Relaxed structures: P63mc ZnO(0001)A on P-3m1 ZrSe2(0001)

4 cells of ZnO(0001)A on 3 of ZrSe2(0001), with [2-1-10] along [1-100]; the film is strained by +1.7% and +1.7% in the plane and −1.8% along its normal. The learned potential PET-MAD placed the film on the substrate, for up to three pairs of terminations. DFT then relaxed up to 6 Å on each side of the interface, with the rest of the substrate held and the rest of the film rigid, and the same atoms of each slab alone.

The interface (36 O, 24 Se, 36 Zn and 12 Zr atoms), relaxed in r2SCAN+rVV10:
108
Lattice="0 6.5747 0 -5.6939 -3.2873 0 0 0 60.48" pbc="T T F"
Se -5.692 1.095 7.713
Se -1.897 1.095 7.713
Se -3.795 4.383 7.713
Zr -3.801 -0.009 9.276
Zr -1.903 3.279 9.276
Zr -0.005 6.566 9.276
Se -1.899 -1.095 10.833
Se -3.797 2.193 10.833
Se -0.002 2.193 10.833
Se -3.796 -2.192 13.852
Se -1.898 1.096 13.852
Se 0 4.383 13.852
Zr -3.796 0 15.419
Zr 0 0 15.419
Zr -1.898 3.287 15.419
Se -1.898 -1.096 16.987
Se -3.796 2.192 16.987
Se 0 2.192 16.987
Se -3.796 -2.192 20.044
Se -1.898 1.096 20.044
Se 0 4.383 20.044
Zr -3.796 0 21.612
Zr 0 0 21.612
Zr -1.898 3.287 21.612
Se -1.898 -1.096 23.179
Se -3.796 2.192 23.179
Se 0 2.192 23.179
Se -3.834 -2.209 26.125
Se -1.689 0.934 26.367
Se -0.039 4.652 26.367
Zr -3.858 0.01 27.539
Zr -1.925 3.235 27.537
Zr -5.403 -3.117 28.411
Se -3.097 -1.785 29.395
Se -3.386 1.727 29.379
Se -0.203 2.784 29.378
O -0.551 6.255 29.959
Zn -3.208 4.718 31.848
Zn -3.237 1.446 31.851
Zn -0.344 3.025 31.853
Zn -0.406 6.329 31.858
O -5.1 -1.906 32.438
O -2.316 -0.191 32.443
O -5.129 1.392 32.429
O -2.244 3.071 32.413
Zn -5.115 -1.888 34.415
Zn -2.284 -0.219 34.419
Zn -5.125 1.408 34.411
Zn -2.265 3.061 34.406
O -3.227 1.429 34.975
O -0.371 3.047 34.973
O -3.216 4.699 34.974
O -0.383 6.337 34.974
Zn -3.223 1.412 36.956
Zn -0.376 3.055 36.956
Zn -3.223 4.699 36.956
Zn -0.376 6.343 36.956
O -5.121 -1.875 37.525
O -2.274 -0.232 37.525
O -5.121 1.412 37.525
O -2.274 3.055 37.525
Zn -5.12 -1.876 39.512
Zn -2.274 -0.232 39.512
Zn -5.12 1.411 39.512
Zn -2.274 3.055 39.512
O -3.222 1.411 40.08
O -0.375 3.055 40.08
O -3.222 4.699 40.08
O -0.375 6.342 40.08
Zn -3.223 1.412 42.066
Zn -0.376 3.055 42.066
Zn -3.223 4.699 42.066
Zn -0.376 6.343 42.066
O -5.121 -1.875 42.635
O -2.274 -0.232 42.635
O -5.121 1.412 42.635
O -2.274 3.055 42.635
Zn -5.12 -1.876 44.622
Zn -2.274 -0.232 44.622
Zn -5.12 1.411 44.622
Zn -2.274 3.055 44.622
O -3.222 1.411 45.19
O -0.375 3.055 45.19
O -3.222 4.699 45.19
O -0.375 6.342 45.19
Zn -3.223 1.412 47.176
Zn -0.376 3.055 47.176
Zn -3.223 4.699 47.176
Zn -0.376 6.343 47.176
O -5.121 -1.875 47.745
O -2.274 -0.232 47.745
O -5.121 1.412 47.745
O -2.274 3.055 47.745
Zn -5.134 -1.855 49.722
Zn -2.276 -0.235 49.721
Zn -5.133 1.389 49.721
Zn -2.249 3.055 49.723
O -3.215 1.4 50.312
O -0.375 3.056 50.273
O -3.217 4.71 50.316
O -0.39 6.343 50.311
Zn -3.371 1.672 52.251
Zn -0.375 3.058 52.326
Zn -3.374 4.439 52.257
Zn -0.075 6.343 52.25
O -5.139 -1.844 52.783
O -5.136 1.384 52.785
O -2.239 3.058 52.781

The strained slab of P63mc ZnO(0001)A alone (36 O and 36 Zn atoms), relaxed in r2SCAN+rVV10:
72
Lattice="0 6.5747 0 -5.6939 -3.2873 0 0 0 35.84" pbc="T T F"
O -4.172 3.054 6.856
Zn -3.319 1.576 7.882
Zn -3.318 4.53 7.882
Zn -0.184 6.34 7.882
O -2.275 -0.234 8.269
Zn -0.376 3.053 8.514
O -5.141 -1.843 8.717
O -5.141 1.374 8.717
O -2.233 3.053 8.718
Zn -2.274 -0.236 10.338
Zn -5.103 -1.91 10.675
Zn -5.103 1.437 10.676
Zn -2.308 3.051 10.676
O -3.196 -1.833 11.159
O -0.43 -0.236 11.159
O -3.196 1.36 11.159
O -0.376 3.051 11.185
Zn -3.222 1.406 13.144
Zn -0.375 3.049 13.144
Zn -3.222 4.693 13.144
Zn -0.375 6.337 13.144
O -5.121 -1.882 13.713
O -2.274 -0.238 13.713
O -5.121 1.406 13.713
O -2.274 3.049 13.713
Zn -5.12 -1.882 15.699
Zn -2.273 -0.239 15.699
Zn -5.12 1.405 15.699
Zn -2.273 3.049 15.699
O -3.221 1.405 16.268
O -0.374 3.049 16.268
O -3.221 4.692 16.268
O -0.374 6.336 16.268
Zn -3.222 1.406 18.254
Zn -0.375 3.049 18.254
Zn -3.222 4.693 18.254
Zn -0.375 6.337 18.254
O -5.121 -1.882 18.823
O -2.274 -0.238 18.823
O -5.121 1.406 18.823
O -2.274 3.049 18.823
Zn -5.12 -1.882 20.809
Zn -2.273 -0.239 20.809
Zn -5.12 1.405 20.809
Zn -2.273 3.049 20.809
O -3.221 1.405 21.378
O -0.374 3.049 21.378
O -3.221 4.692 21.378
O -0.374 6.336 21.378
Zn -3.222 1.406 23.364
Zn -0.375 3.049 23.364
Zn -3.222 4.693 23.364
Zn -0.375 6.337 23.364
O -5.121 -1.882 23.933
O -2.274 -0.238 23.933
O -5.121 1.406 23.933
O -2.274 3.049 23.933
Zn -5.133 -1.861 25.91
Zn -2.275 -0.241 25.908
Zn -5.133 1.383 25.909
Zn -2.249 3.049 25.911
O -3.215 1.394 26.5
O -0.374 3.05 26.461
O -3.217 4.703 26.503
O -0.389 6.337 26.499
Zn -3.371 1.666 28.439
Zn -3.374 4.433 28.445
Zn -0.074 6.337 28.438
Zn -0.374 3.052 28.513
O -5.139 -1.85 28.971
O -5.135 1.377 28.973
O -2.239 3.051 28.969

The interface (36 O, 24 Se, 36 Zn and 12 Zr atoms), relaxed in r2SCAN+rVV10:
108
Lattice="0 6.5747 0 -5.6939 -3.2873 0 0 0 60.48" pbc="T T F"
Se -5.692 1.095 7.306
Se -1.897 1.095 7.306
Se -3.795 4.383 7.306
Zr -3.801 -0.009 8.868
Zr -1.903 3.279 8.868
Zr -0.005 6.566 8.868
Se -1.899 -1.095 10.426
Se -3.797 2.193 10.426
Se -0.002 2.193 10.426
Se -3.796 -2.192 13.445
Se -1.898 1.096 13.445
Se 0 4.383 13.445
Zr -3.796 0 15.012
Zr 0 0 15.012
Zr -1.898 3.287 15.012
Se -1.898 -1.096 16.58
Se -3.796 2.192 16.58
Se 0 2.192 16.58
Se -3.796 -2.192 19.637
Se -1.898 1.096 19.637
Se 0 4.383 19.637
Zr -3.796 0 21.204
Zr 0 0 21.204
Zr -1.898 3.287 21.204
Se -1.898 -1.096 22.772
Se -3.796 2.192 22.772
Se 0 2.192 22.772
Se -1.891 1.121 25.782
Se -3.784 4.375 25.782
Se -0.019 4.388 25.782
Zr -3.797 0.006 27.305
Zr 0 0.007 27.337
Zr -1.898 3.294 27.377
Se -5.676 -1.088 28.915
Se -1.906 -1.074 28.914
Se -3.804 2.184 28.913
Zn -4.843 -1.597 31.564
Zn -1.857 -0.121 31.562
Zn -4.631 1.73 31.562
O -3.778 0.004 31.858
O -0.993 1.526 31.88
O -3.847 3.407 31.881
O -0.795 4.938 31.88
Zn -0.987 1.661 33.817
Zn -3.735 3.33 33.818
Zn -0.917 4.875 33.816
Zn -3.778 0.003 33.926
O -4.756 -1.625 34.425
O -1.879 -0.032 34.425
O -4.698 1.663 34.425
O -1.879 3.288 34.459
Zn -4.726 -1.643 36.409
Zn -1.879 0.001 36.409
Zn -4.726 1.645 36.409
Zn -1.879 3.288 36.409
O -3.778 0.001 36.978
O -0.931 1.645 36.978
O -3.778 3.288 36.978
O -0.931 4.932 36.978
Zn -3.777 0.001 38.964
Zn -0.93 1.644 38.964
Zn -3.777 3.288 38.964
Zn -0.93 4.931 38.964
O -4.725 -1.643 39.533
O -1.878 0 39.533
O -4.725 1.644 39.533
O -1.878 3.288 39.533
Zn -4.726 -1.643 41.519
Zn -1.879 0.001 41.519
Zn -4.726 1.645 41.519
Zn -1.879 3.288 41.519
O -3.778 0.001 42.088
O -0.931 1.645 42.088
O -3.778 3.288 42.088
O -0.931 4.932 42.088
Zn -3.777 0.001 44.074
Zn -0.93 1.644 44.074
Zn -3.777 3.288 44.074
Zn -0.93 4.931 44.074
O -4.725 -1.643 44.643
O -1.878 0 44.643
O -4.725 1.644 44.643
O -1.878 3.288 44.643
Zn -4.726 -1.643 46.629
Zn -1.879 0.001 46.629
Zn -4.726 1.645 46.629
Zn -1.879 3.288 46.629
O -3.778 0.001 47.198
O -0.931 1.645 47.198
O -3.778 3.288 47.198
O -0.931 4.932 47.198
Zn -3.776 0.004 49.145
Zn -0.95 1.677 49.187
Zn -3.739 3.285 49.187
Zn -0.95 4.902 49.187
O -4.728 -1.643 49.682
O -1.877 0.006 49.697
O -4.729 1.649 49.693
O -1.876 3.291 49.933
Zn -4.656 -1.523 51.63
Zn -2.014 0.013 51.644
Zn -4.662 1.527 51.643
Zn -1.876 3.296 51.988
O -3.778 -0.002 52.275
O -0.871 1.552 52.373
O -3.888 3.294 52.368
O -0.87 5.036 52.371
Zn -5.666 3.301 53.169

The strained slab of P63mc ZnO(0001)A alone (36 O and 36 Zn atoms), relaxed in r2SCAN+rVV10:
72
Lattice="0 6.5747 0 -5.6939 -3.2873 0 0 0 34.56" pbc="T T F"
Zn -4.742 -1.667 6.523
Zn -1.849 0 6.523
Zn -4.741 1.672 6.523
O -3.778 0.002 6.728
O -0.904 1.599 6.752
O -3.83 3.29 6.752
O -0.904 4.977 6.751
Zn -0.957 1.687 8.695
Zn -3.726 3.287 8.695
Zn -0.957 4.885 8.693
Zn -3.778 0 8.825
O -4.728 -1.645 9.31
O -1.878 -0.001 9.31
O -4.727 1.644 9.309
O -1.88 3.286 9.353
Zn -4.726 -1.647 11.297
Zn -1.879 -0.003 11.297
Zn -4.726 1.641 11.297
Zn -1.879 3.284 11.297
O -3.778 -0.003 11.867
O -0.931 1.641 11.867
O -3.778 3.284 11.867
O -0.931 4.928 11.867
Zn -3.777 -0.003 13.853
Zn -0.93 1.64 13.853
Zn -3.777 3.284 13.853
Zn -0.93 4.928 13.853
O -4.726 -1.647 14.421
O -1.879 -0.004 14.421
O -4.726 1.64 14.421
O -1.879 3.284 14.421
Zn -4.726 -1.647 16.407
Zn -1.879 -0.003 16.407
Zn -4.726 1.641 16.407
Zn -1.879 3.284 16.407
O -3.778 -0.003 16.977
O -0.931 1.641 16.977
O -3.778 3.284 16.977
O -0.931 4.928 16.977
Zn -3.777 -0.003 18.963
Zn -0.93 1.64 18.963
Zn -3.777 3.284 18.963
Zn -0.93 4.928 18.963
O -4.726 -1.647 19.532
O -1.879 -0.004 19.532
O -4.726 1.64 19.532
O -1.879 3.284 19.532
Zn -4.726 -1.647 21.517
Zn -1.879 -0.003 21.517
Zn -4.726 1.641 21.517
Zn -1.879 3.284 21.517
O -3.778 -0.003 22.087
O -0.931 1.641 22.087
O -3.778 3.284 22.087
O -0.931 4.928 22.087
Zn -3.777 0 24.034
Zn -0.951 1.673 24.075
Zn -3.739 3.281 24.076
Zn -0.95 4.898 24.076
O -4.729 -1.647 24.57
O -1.877 0.002 24.585
O -4.73 1.645 24.581
O -1.876 3.287 24.822
Zn -4.657 -1.527 26.518
Zn -2.014 0.009 26.533
Zn -4.662 1.523 26.532
Zn -1.877 3.292 26.876
O -3.779 -0.006 27.164
O -0.872 1.548 27.262
O -3.888 3.29 27.256
O -0.871 5.032 27.259
Zn -5.667 3.297 28.058
